Relaxed surfaces of Si2GeN2 (Cmc21)

Miller indices refer to the conventional cell with roughly a = 11.5 Å, b = 5.3 Å, c = 4.7 Å. A slab's termination, or an adsorbate's site, needn't be the most stable one. Unless it was free, the lattice is the bulk crystal's, which may come from another functional.

A (100) slab (12 Ge, 24 N and 24 Si atoms), relaxed in r2SCAN:
60
Lattice="4.6867 0 0 0 10.5918 0 0 0 31.1407" pbc="T T F"
Ge 1.955 6.817 6.655
Ge 4.334 7.831 7.41
Si 0.004 4.468 8.7
Si 2.318 6.238 8.98
Si 4.669 9.565 9.161
N 1.663 4.682 9.33
N 4.052 6.147 9.255
N 4.049 0.647 9.375
Si 2.408 0.718 9.534
N 1.672 9.84 9.499
N 4.031 3.408 10.128
N 1.662 2.043 10.16
N 1.689 7.222 10.328
Si 4.668 1.885 10.537
Si 2.372 3.647 10.465
N 4.047 8.63 10.505
Si 0.003 7.002 10.635
Si 2.348 8.739 10.744
Ge 4.367 0.723 12.676
Ge 2.042 4.571 12.669
Ge 4.384 5.859 12.703
Ge 1.994 9.987 12.741
Si 4.677 1.759 14.833
Si 2.336 3.523 14.806
Si 4.68 7.044 14.781
Si 2.338 8.857 14.828
N 1.676 1.951 15.127
N 1.675 7.279 15.114
N 4.028 8.63 15.078
N 4.013 3.323 15.152
N 4.018 0.664 16.026
N 1.67 4.621 15.989
N 4.019 5.993 16.014
N 1.685 9.906 16.063
Si 4.68 4.421 16.335
Si 2.334 6.185 16.307
Si 4.681 9.679 16.312
Si 2.337 0.9 16.36
Ge 2.041 2.085 18.438
Ge 4.338 8.549 18.4
Ge 4.386 3.373 18.472
Ge 2.023 7.221 18.464
Si 0.004 9.797 20.396
Si 2.347 0.942 20.505
Si 2.325 6.059 20.604
N 1.703 9.906 20.636
Si 0.028 4.296 20.676
N 4.033 0.721 20.813
N 1.688 4.536 21.012
N 4.006 5.901 20.981
Si 0.065 7.226 21.606
N 4.016 8.695 21.642
N 4.006 3.261 21.81
N 1.706 7.296 21.766
N 1.708 1.797 21.886
Si 2.326 8.971 21.979
Si 4.661 1.706 22.161
Si 2.348 3.475 22.441
Ge 1.99 0.112 23.731
Ge 4.298 1.127 24.486

A (100) slab (6 Ge, 12 N and 12 Si atoms), relaxed in r2SCAN with the first 10 atoms held:
30
Lattice="4.6867 0 0 0 5.2959 0 0 0 29.0255" pbc="T T F"
Ge 4.365 0.662 12.697
Ge 2.022 4.634 12.697
Si 4.683 1.754 14.812
Si 2.34 3.542 14.812
N 1.681 1.966 15.115
N 4.024 3.33 15.115
N 4.024 0.682 16.025
N 1.681 4.614 16.025
Si 2.34 0.894 16.329
Si 4.683 4.402 16.329
Ge 2.002 1.968 6.86
Ge 4.345 3.328 6.86
Si 2.339 0.912 9.057
Si 4.682 4.384 9.057
N 4.023 0.672 9.373
N 1.679 4.624 9.373
N 1.68 1.969 10.295
N 4.024 3.327 10.295
Si 4.681 1.748 10.58
Si 2.338 3.548 10.58
Ge 2.018 2.001 18.438
Ge 4.362 3.295 18.438
Si 2.324 0.889 20.542
Si 4.667 4.407 20.542
N 4.009 0.684 20.839
N 1.666 4.612 20.839
N 1.655 1.96 21.742
N 3.998 3.335 21.742
Si 4.657 1.758 22.065
Si 2.314 3.538 22.065

A (310) slab (8 Ge, 16 N and 16 Si atoms), relaxed in r2SCAN:
40
Lattice="4.6867 0 0 0 9.8046 0 0 0 24.8265" pbc="T T F"
Ge 1.987 6.963 6.924
N 1.695 0.549 7.259
Si 0.115 0.262 7.457
N 3.998 1.833 7.651
N 1.697 3.435 7.762
Si 0.064 3.291 7.881
Ge 4.245 7.844 7.991
Si 2.333 1.795 8.133
Si 2.307 5.025 8.391
N 3.989 4.542 8.643
N 1.672 5.154 10.039
Si 4.685 4.839 10.261
Si 4.673 7.9 10.413
Ge 2.094 1.661 10.531
N 4.017 6.313 10.823
N 1.667 7.878 10.838
Si 2.331 6.302 11.161
Ge 4.385 2.715 11.331
N 4.027 8.967 11.642
Si 2.338 9.309 11.564
N 1.684 9.419 13.185
Si 4.682 9.077 13.262
Ge 2.042 5.866 13.495
Si 4.675 2.28 13.666
N 4.011 0.704 13.988
N 1.674 2.269 14.004
Ge 4.437 6.921 14.296
Si 2.33 0.682 14.414
Si 2.342 3.742 14.566
N 4.015 3.428 14.787
N 1.646 4.039 16.183
Si 4.65 3.557 16.436
Si 4.676 6.787 16.694
Ge 1.902 0.738 16.836
Si 2.407 5.291 16.946
N 4.041 5.147 17.065
N 1.655 6.749 17.175
Si 2.459 8.32 17.37
N 4.039 8.032 17.568
Ge 4.33 1.619 17.902

A (110) slab (6 Ge, 12 N and 12 Si atoms), relaxed in r2SCAN:
30
Lattice="4.6867 0 0 0 6.3276 0 0 0 27.1277" pbc="T T F"
Ge 3.16 6.005 6.879
Si 0.14 1.288 7.455
N 1.809 1.264 7.549
N 4.093 2.66 8.19
Si 2.452 2.356 8.733
Si 4.685 4.236 8.731
N 1.707 3.955 9.011
N 4.06 4.416 10.344
Si 2.395 4.868 10.375
Ge 2.235 0.954 10.682
Si 0.064 3.818 11.826
Ge 4.509 1.443 11.878
N 1.741 4.196 11.854
N 4.092 4.75 13.125
Si 2.417 4.511 13.424
Si 0.074 6.249 13.704
N 1.748 6.01 14.003
Ge 2.166 2.989 15.25
N 4.085 0.236 15.274
Si 2.408 0.615 15.302
Ge 4.578 3.478 16.446
N 1.717 0.016 16.784
Si 0.051 5.892 16.752
N 4.051 0.478 18.117
Si 2.342 0.197 18.397
Si 0.109 2.076 18.395
N 1.75 1.772 18.938
N 4.152 3.169 19.579
Si 2.484 3.144 19.673
Ge 0.816 4.755 20.248

A (201) slab (6 Ge, 12 N and 12 Si atoms), relaxed in r2SCAN with the first 12 atoms held:
30
Lattice="5.2959 0 0 2.6479 7.4157 0 0 0 24.2573" pbc="T T F"
Si 3.542 7.26 10.043
N 5.978 5.255 10.582
Si 4.402 4.604 10.901
Ge 1.986 1.684 11.134
N 3.33 5.96 11.157
Si 7.05 5.779 11.859
N 4.614 3.774 12.398
Si 6.19 3.123 12.717
Ge 3.31 0.203 12.95
N 1.966 4.479 12.973
Si 3.542 4.298 13.675
N 5.978 2.293 14.214
N 3.498 1.043 6.885
Si 2.081 0.769 7.614
Ge 1.754 3.802 7.731
N 0.849 1.899 7.766
Si 4.54 1.383 8.152
N 4.656 6.861 8.716
Si 6.187 6.042 9.025
N 7.338 7.356 9.193
Ge 3.389 3.008 9.487
Ge 4.563 6.261 14.481
Si 4.394 1.673 14.559
N 3.316 3.01 14.82
Si 1.765 2.679 15.546
N 4.538 0.819 16.053
Ge 6.659 5.292 16.054
Si 3.342 7.286 16.194
N 1.874 1.218 16.531
Si 3.195 0.155 16.897
